Relaxed surfaces of BeBi2Cs4 (R-3m)

Miller indices refer to the conventional cell with roughly a = 6.5 Å, c = 29.9 Å. A slab's termination, or an adsorbate's site, needn't be the most stable one. Unless it was free, the lattice is the bulk crystal's, which may come from another functional.

A (0001) slab (2 Be, 4 Bi and 8 Cs atoms), relaxed in r2SCAN+rVV10:
14
Lattice="6.4575 0 0 -3.2287 5.5923 0 0 0 33.7846" pbc="T T F"
Cs 0 0 8.238
Bi 0 3.728 9.569
Cs 3.229 1.864 11.121
Be 0 3.728 11.913
Cs 0 0 12.839
Bi 0 3.728 14.258
Cs 3.229 1.864 15.684
Cs 0 3.728 18.101
Bi 3.229 1.864 19.527
Cs 0 0 20.946
Be 3.229 1.864 21.872
Cs 0 3.728 22.663
Bi 3.229 1.864 24.216
Cs 0 0 25.547

A (10-11) slab (3 Be, 6 Bi and 12 Cs atoms), relaxed in r2SCAN+rVV10:
21
Lattice="6.4575 0 0 -3.2287 10.0947 0 0 0 31.3566" pbc="T T F"
Cs 3.229 0.657 8.192
Cs 0 6.013 9.002
Bi 0 2.34 9.833
Be 0 0.008 10.094
Bi 3.229 7.786 10.443
Cs 3.229 4.052 11.418
Cs 0 9.575 12.127
Cs 0 1.529 13.708
Cs 3.229 7.107 14.456
Bi 3.229 3.344 15.324
Be 3.229 1.033 15.678
Bi 0 8.816 16.033
Cs 0 5.053 16.901
Cs 0 0.537 17.648
Cs 3.229 2.585 19.23
Cs 0 8.108 19.939
Bi 0 4.374 20.913
Be 0 2.057 21.263
Bi 3.229 9.821 21.523
Cs 3.229 6.147 22.354
Cs 3.229 1.409 23.164

A (1 0 -1 10) slab (4 Be, 8 Bi and 16 Cs atoms), relaxed in r2SCAN+rVV10 with the first 14 atoms held:
28
Lattice="6.4575 0 0 0 21.1168 0 0 0 29.1168" pbc="T T F"
Cs 0 8.915 12.258
Bi 3.229 6.579 12.68
Cs 0 4.273 13.045
Be 0 12.613 13.245
Cs 0 20.954 13.445
Bi 3.229 18.648 13.809
Cs 0 16.312 14.231
Cs 3.229 13.852 14.886
Bi 0 11.515 15.308
Cs 3.229 9.21 15.672
Be 3.229 17.55 15.872
Cs 3.229 4.773 16.072
Bi 0 2.468 16.436
Cs 3.229 0.132 16.858
Cs 0 11.231 8.215
Bi 3.229 8.959 8.633
Cs 0 6.676 8.721
Be 3.229 7.694 10.6
Cs 3.229 16.013 10.843
Bi 0 13.768 11.202
Cs 3.229 11.403 11.694
Cs 0 18.76 17.423
Bi 3.229 16.395 17.915
Cs 0 14.15 18.274
Be 0 1.353 18.517
Cs 3.229 2.37 20.395
Bi 0 0.087 20.483
Cs 3.229 18.932 20.902

A (10-17) slab (4 Be, 8 Bi and 16 Cs atoms), relaxed in r2SCAN+rVV10 with the first 8 atoms held:
28
Lattice="6.4575 0 0 -3.2287 16.392 0 0 0 30.2549" pbc="T T F"
Be 0 11.94 13.435
Bi 0 1.414 14.959
Cs 3.229 3.749 14.969
Cs 0 15.433 15.001
Cs 3.229 8.192 15.286
Bi 0 10.526 15.296
Cs 3.229 12.9 15.253
Be 0 0 16.82
Cs -0.004 6.774 8.017
Cs -0.004 11.356 8.209
Bi 3.224 9.074 8.316
Be 3.225 7.481 10.037
Bi 0 13.373 11.589
Cs 3.229 15.559 11.583
Cs 3.229 10.925 11.748
Cs -0.004 8.465 11.82
Bi 3.226 6.03 11.892
Cs -0.003 3.905 12.034
Cs 0.003 8.035 18.221
Cs 0.004 3.475 18.435
Bi 3.231 5.91 18.363
Cs 3.228 1.016 18.507
Cs 0 12.773 18.672
Bi 3.229 14.959 18.666
Be 3.232 4.459 20.218
Bi 3.233 2.867 21.939
Cs 0.004 0.584 22.046
Cs 0.004 5.167 22.238
